Relaxed crystal structures

CsYTe2 (R-3m), relaxed in r2SCAN:
{"group": "R-3m", "cell": {"a": 4.542, "c": 26.735}, "sites": [["Cs", "3a", 0, 0, 0], ["Y", "3b", 0, 0, 0.5], ["Te", "6c", 0, 0, 0.2299]]}
